Relaxed crystal structures

Ag2PbHgSe3S (Cm), relaxed in r2SCAN+rVV10:
{"group": "Cm", "cell": {"a": 8.425, "b": 8.564, "c": 7.398, "beta": 124.57}, "sites": [["Ag", "4b", 0, 0.2326, 0], ["Hg", "2a", 0.5079, 0, 0.4794], ["Pb", "2a", 1.0084, 0, 0.4869], ["Se", "2a", 0.6221, 0, 0.2117], ["Se", "4b", 0.1249, 0.2519, 0.7451], ["S", "2a", 0.1321, 0, 0.2404]]}

HgAu2SnSe3S (Cm), relaxed in r2SCAN+rVV10:
{"group": "Cm", "cell": {"a": 8.595, "b": 8.235, "c": 7.281, "beta": 126.06}, "sites": [["Au", "4b", 0, 0.1903, 0], ["Hg", "2a", 0.6534, 0, 0.4923], ["Sn", "2a", 1.0821, 0, 0.4655], ["Se", "2a", 0.7127, 0, 0.1868], ["Se", "4b", 0.1584, 0.2456, 0.7263], ["S", "2a", 0.233, 0, 0.267]]}
